Relaxed structures: I4/mmm TiAl3(112) on Pnma Nb2C(100)

3 cells of TiAl3(112) on 5 of Nb2C(100), with [11-1] along [001]; the film is strained by −1.8% and −4.6% in the plane and +0.5% along its normal. The learned potential PET-MAD placed the film on the substrate, for up to three pairs of terminations. DFT then relaxed up to 6 Å on each side of the interface, with the rest of the substrate held and the rest of the film rigid, and the same atoms of each slab alone.

The interface (54 Al, 30 C, 60 Nb and 18 Ti atoms), relaxed in r2SCAN+rVV10:
162
Lattice="0 4.9641 0 -15.4394 0 0 0 0 43.2" pbc="T T F"
Nb -14.664 3.639 7.092
Nb -11.577 3.639 7.092
Nb -8.489 3.639 7.092
Nb -5.401 3.639 7.092
Nb -2.313 3.639 7.092
C -13.123 4.913 7.675
C -10.035 4.913 7.675
C -6.947 4.913 7.675
C -3.859 4.913 7.675
C -0.771 4.913 7.675
Nb -14.667 1.185 8.548
Nb -11.58 1.185 8.548
Nb -8.492 1.185 8.548
Nb -5.404 1.185 8.548
Nb -2.316 1.185 8.548
Nb -13.123 3.706 9.636
Nb -10.035 3.706 9.636
Nb -6.947 3.706 9.636
Nb -3.86 3.706 9.636
Nb -0.772 3.706 9.636
C -14.668 0.061 10.432
C -11.581 0.061 10.432
C -8.493 0.061 10.432
C -5.405 0.061 10.432
C -2.317 0.061 10.432
Nb -13.124 1.32 11.292
Nb -10.036 1.32 11.292
Nb -6.948 1.32 11.292
Nb -3.86 1.32 11.292
Nb -0.772 1.32 11.292
Nb -14.667 3.802 12.315
Nb -11.579 3.802 12.315
Nb -8.492 3.802 12.315
Nb -5.404 3.802 12.315
Nb -2.316 3.802 12.315
C -13.123 2.533 13.181
C -10.036 2.533 13.181
C -6.948 2.533 13.181
C -3.86 2.533 13.181
C -0.772 2.533 13.181
Nb -14.667 1.258 14.038
Nb -11.579 1.258 14.038
Nb -8.492 1.258 14.038
Nb -5.404 1.258 14.038
Nb -2.316 1.258 14.038
Nb -13.123 3.706 15.045
Nb -10.036 3.706 15.045
Nb -6.948 3.706 15.045
Nb -3.86 3.706 15.045
Nb -0.772 3.706 15.045
C -14.667 2.431 15.903
C -11.579 2.431 15.903
C -8.492 2.431 15.903
C -5.404 2.431 15.903
C -2.316 2.431 15.903
Nb -13.123 1.162 16.769
Nb -10.036 1.162 16.769
Nb -6.948 1.162 16.769
Nb -3.86 1.162 16.769
Nb -0.772 1.162 16.769
Nb -14.659 3.641 17.786
Nb -11.571 3.643 17.786
Nb -8.497 3.642 17.794
Nb -5.412 3.638 17.78
Nb -2.314 3.637 17.783
C -13.114 4.924 18.643
C -3.861 4.909 18.635
C -10.033 4.914 18.665
C -6.953 4.911 18.651
C -0.767 4.898 18.655
Nb -14.664 1.222 19.497
Nb -11.566 1.211 19.538
Nb -8.492 1.226 19.512
Nb -5.409 1.198 19.518
Nb -2.316 1.213 19.492
Nb -13.098 3.734 20.492
Nb -10.019 3.726 20.546
Nb -6.954 3.717 20.516
Nb -3.881 3.712 20.48
Nb -0.768 3.724 20.511
C -14.671 0.036 21.314
C -2.314 0.021 21.303
C -11.566 0.031 21.409
C -8.5 0.088 21.351
C -5.392 4.943 21.397
Nb -13.141 1.276 22.23
Nb -6.905 1.266 22.246
Nb -3.842 1.262 22.211
Nb -0.782 1.195 22.306
Nb -10.034 1.296 22.344
Al -14.462 3.659 22.875
Al -8.405 3.719 22.94
Al -2.541 3.652 22.865
Ti -11.574 3.68 23.127
Ti -5.457 3.688 23.166
Al -5.032 1.17 24.615
Al -14.815 0.66 24.688
Al -2.271 0.675 24.674
Al -12.026 1.109 24.68
Ti -0.79 3.066 24.731
Al -7.777 1.079 24.763
Al -9.82 2.69 24.965
Al -12.513 4.37 26.837
Al -4.765 4.372 26.846
Ti -3.494 1.824 26.935
Al -6.093 1.982 26.905
Ti -13.78 1.836 26.954
Al -0.915 1.771 26.982
Al -15.054 4.282 26.981
Al -2.21 4.27 26.952
Al -9.913 4.421 26.975
Al -7.383 4.364 26.974
Ti -8.647 1.836 27.134
Al -11.225 1.943 27.054
Al -13.785 0.443 29.274
Ti -11.209 0.442 29.275
Al -8.639 0.443 29.274
Ti -6.063 0.442 29.275
Al -3.492 0.443 29.274
Ti -0.916 0.442 29.275
Al -15.069 2.925 29.277
Al -12.492 2.923 29.277
Al -9.922 2.925 29.277
Al -7.345 2.923 29.277
Al -4.776 2.925 29.277
Al -2.199 2.923 29.277
Al -15.065 1.509 31.569
Al -12.495 1.51 31.57
Al -9.918 1.509 31.569
Al -7.349 1.51 31.57
Al -4.772 1.509 31.569
Al -2.202 1.51 31.57
Ti -13.782 3.991 31.568
Al -11.212 3.993 31.566
Ti -8.636 3.991 31.568
Al -6.065 3.993 31.566
Ti -3.489 3.991 31.568
Al -0.919 3.993 31.566
Al -13.782 2.611 33.832
Al -8.635 2.611 33.832
Al -3.489 2.611 33.832
Al -15.07 0.099 33.865
Al -12.493 0.099 33.868
Al -9.924 0.099 33.865
Al -7.346 0.099 33.868
Al -4.777 0.099 33.865
Al -2.2 0.099 33.868
Ti -11.207 2.573 33.884
Ti -6.061 2.573 33.884
Ti -0.914 2.573 33.884
Ti -13.782 1.202 36.09
Ti -8.635 1.202 36.09
Ti -3.489 1.202 36.09
Al -11.207 1.045 36.21
Al -6.061 1.045 36.21
Al -0.914 1.045 36.21
Al -15.044 3.628 36.175
Al -12.52 3.625 36.178
Al -9.898 3.628 36.175
Al -7.374 3.625 36.178
Al -4.752 3.628 36.175
Al -2.227 3.625 36.178

The strained slab of I4/mmm TiAl3(112) alone (54 Al and 18 Ti atoms), relaxed in r2SCAN+rVV10:
72
Lattice="0 4.9641 0 -15.4394 0 0 0 0 25.6" pbc="T T F"
Al -13.688 3.215 6.89
Al -8.541 3.215 6.89
Al -3.395 3.215 6.89
Al -15.004 0.66 7.023
Al -12.371 0.66 7.023
Al -9.858 0.66 7.023
Al -7.225 0.66 7.023
Al -4.711 0.66 7.023
Al -2.079 0.66 7.023
Ti -11.114 3.1 7.147
Ti -5.968 3.1 7.147
Ti -0.822 3.1 7.147
Ti -13.688 1.745 9.309
Ti -8.541 1.745 9.309
Ti -3.395 1.745 9.309
Al -14.969 4.209 9.334
Al -12.407 4.209 9.334
Al -9.823 4.209 9.334
Al -7.261 4.209 9.334
Al -4.676 4.209 9.334
Al -2.114 4.209 9.334
Al -11.114 1.702 9.378
Al -5.968 1.702 9.378
Al -0.822 1.702 9.378
Al -13.691 0.339 11.654
Ti -11.115 0.337 11.655
Al -8.545 0.339 11.654
Ti -5.969 0.337 11.655
Al -3.398 0.339 11.654
Ti -0.822 0.337 11.655
Al -14.975 2.82 11.657
Al -12.398 2.819 11.657
Al -9.828 2.82 11.657
Al -7.251 2.819 11.657
Al -4.682 2.82 11.657
Al -2.105 2.819 11.657
Al -14.971 1.405 13.949
Al -12.401 1.406 13.95
Al -9.824 1.405 13.949
Al -7.255 1.406 13.95
Al -4.678 1.405 13.949
Al -2.109 1.406 13.95
Ti -13.688 3.887 13.947
Al -11.118 3.888 13.946
Ti -8.542 3.887 13.947
Al -5.971 3.888 13.946
Ti -3.395 3.887 13.947
Al -0.825 3.888 13.946
Al -13.688 2.507 16.212
Al -8.541 2.507 16.212
Al -3.395 2.507 16.212
Al -14.976 4.959 16.245
Al -12.399 4.958 16.248
Al -9.83 4.959 16.245
Al -7.252 4.958 16.248
Al -4.683 4.959 16.245
Al -2.106 4.958 16.248
Ti -11.113 2.469 16.264
Ti -5.967 2.469 16.264
Ti -0.821 2.469 16.264
Ti -13.688 1.097 18.469
Ti -8.541 1.097 18.469
Ti -3.395 1.097 18.469
Al -11.113 0.94 18.59
Al -5.967 0.94 18.59
Al -0.82 0.94 18.59
Al -14.95 3.524 18.554
Al -12.426 3.52 18.557
Al -9.804 3.524 18.554
Al -7.28 3.52 18.557
Al -4.658 3.524 18.554
Al -2.133 3.52 18.557

The interface (54 Al, 30 C, 60 Nb and 18 Ti atoms), relaxed in r2SCAN+rVV10:
162
Lattice="0 4.9641 0 -15.4394 0 0 0 0 43.2" pbc="T T F"
Nb -13.121 3.663 7.139
Nb -10.033 3.663 7.139
Nb -6.945 3.663 7.139
Nb -3.857 3.663 7.139
Nb -0.769 3.663 7.139
C -14.663 2.401 7.713
C -11.575 2.401 7.713
C -8.487 2.401 7.713
C -5.4 2.401 7.713
C -2.312 2.401 7.713
Nb -13.119 1.126 8.579
Nb -10.031 1.126 8.579
Nb -6.944 1.126 8.579
Nb -3.856 1.126 8.579
Nb -0.768 1.126 8.579
Nb -14.665 3.662 9.678
Nb -11.577 3.662 9.678
Nb -8.489 3.662 9.678
Nb -5.401 3.662 9.678
Nb -2.313 3.662 9.678
C -13.123 4.945 10.502
C -10.035 4.945 10.502
C -6.947 4.945 10.502
C -3.859 4.945 10.502
C -0.771 4.945 10.502
Nb -14.668 1.238 11.332
Nb -11.58 1.238 11.332
Nb -8.492 1.238 11.332
Nb -5.404 1.238 11.332
Nb -2.316 1.238 11.332
Nb -13.123 3.741 12.35
Nb -10.036 3.741 12.35
Nb -6.948 3.741 12.35
Nb -3.86 3.741 12.35
Nb -0.772 3.741 12.35
C -14.667 0.051 13.207
C -11.579 0.051 13.207
C -8.492 0.051 13.207
C -5.404 0.051 13.207
C -2.316 0.051 13.207
Nb -13.123 1.32 14.073
Nb -10.036 1.32 14.073
Nb -6.948 1.32 14.073
Nb -3.86 1.32 14.073
Nb -0.772 1.32 14.073
Nb -14.667 3.802 15.095
Nb -11.579 3.802 15.095
Nb -8.492 3.802 15.095
Nb -5.404 3.802 15.095
Nb -2.316 3.802 15.095
C -13.123 2.533 15.961
C -10.036 2.533 15.961
C -6.948 2.533 15.961
C -3.86 2.533 15.961
C -0.772 2.533 15.961
Nb -14.667 1.258 16.818
Nb -11.579 1.258 16.818
Nb -8.492 1.258 16.818
Nb -5.404 1.258 16.818
Nb -2.316 1.258 16.818
Nb -13.112 3.707 17.835
Nb -10.025 3.7 17.848
Nb -3.873 3.693 17.831
Nb -0.773 3.706 17.823
Nb -6.951 3.692 17.852
C -14.67 2.428 18.675
C -11.571 2.438 18.696
C -8.49 2.427 18.715
C -5.41 2.422 18.7
C -2.316 2.419 18.672
Nb -10.037 1.145 19.543
Nb -6.948 1.129 19.538
Nb -3.855 1.135 19.518
Nb -13.128 1.168 19.535
Nb -0.772 1.146 19.55
Nb -2.311 3.626 20.545
Nb -14.668 3.64 20.553
Nb -11.528 3.615 20.622
Nb -8.496 3.586 20.676
Nb -5.441 3.554 20.655
C -3.884 4.857 21.35
C -6.944 4.833 21.415
C -13.119 4.95 21.37
C -10.013 4.878 21.426
C -0.775 4.884 21.437
Nb -2.353 1.157 22.235
Nb -11.544 1.108 22.291
Nb -8.453 1.103 22.255
Nb -5.412 1.063 22.27
Nb -14.701 1.184 22.324
Al -13.19 3.609 22.863
Al -3.641 3.575 22.974
Ti -0.761 3.561 23.133
Al -8.446 3.325 24.187
Ti -5.783 3.133 24.461
Al -9.834 0.699 24.63
Al -6.967 0.701 24.625
Al -4.109 0.753 24.632
Ti -11.151 3.083 24.554
Al -1.219 0.979 24.658
Al -12.599 0.604 24.775
Al -14.323 2.579 24.9
Al -5.609 1.788 26.846
Al -9.486 4.25 26.845
Al -1.771 4.329 26.829
Al -10.783 1.794 26.916
Ti -8.216 1.789 26.85
Ti -3.002 1.795 26.885
Al -6.931 4.251 26.854
Al -4.324 4.25 26.854
Al -14.606 4.397 26.891
Al -0.44 1.943 26.989
Al -12.064 4.249 26.969
Ti -13.308 1.778 27.094
Al -13.327 0.4 29.214
Ti -10.751 0.399 29.216
Al -8.181 0.4 29.214
Ti -5.605 0.399 29.216
Al -3.034 0.4 29.214
Ti -0.458 0.399 29.216
Al -14.611 2.882 29.218
Al -12.034 2.881 29.217
Al -9.464 2.882 29.218
Al -6.887 2.881 29.217
Al -4.318 2.882 29.218
Al -1.741 2.881 29.217
Al -14.607 1.466 31.51
Al -12.038 1.467 31.51
Al -9.461 1.466 31.51
Al -6.891 1.467 31.51
Al -4.314 1.466 31.51
Al -1.745 1.467 31.51
Ti -13.324 3.949 31.508
Al -10.754 3.95 31.507
Ti -8.178 3.949 31.508
Al -5.608 3.95 31.507
Ti -3.031 3.949 31.508
Al -0.461 3.95 31.507
Al -14.612 0.056 33.806
Al -12.035 0.056 33.808
Al -9.466 0.056 33.806
Al -6.888 0.056 33.808
Al -4.319 0.056 33.806
Al -1.742 0.056 33.808
Ti -10.749 2.53 33.825
Ti -5.603 2.53 33.825
Ti -0.457 2.53 33.825
Al -13.324 2.568 33.772
Al -8.177 2.568 33.772
Al -3.031 2.568 33.772
Ti -13.324 1.159 36.03
Ti -8.177 1.159 36.03
Ti -3.031 1.159 36.03
Al -14.587 3.585 36.115
Al -12.062 3.582 36.118
Al -9.44 3.585 36.115
Al -6.916 3.582 36.118
Al -4.294 3.585 36.115
Al -1.77 3.582 36.118
Al -10.749 1.002 36.15
Al -5.603 1.002 36.15
Al -0.457 1.002 36.15
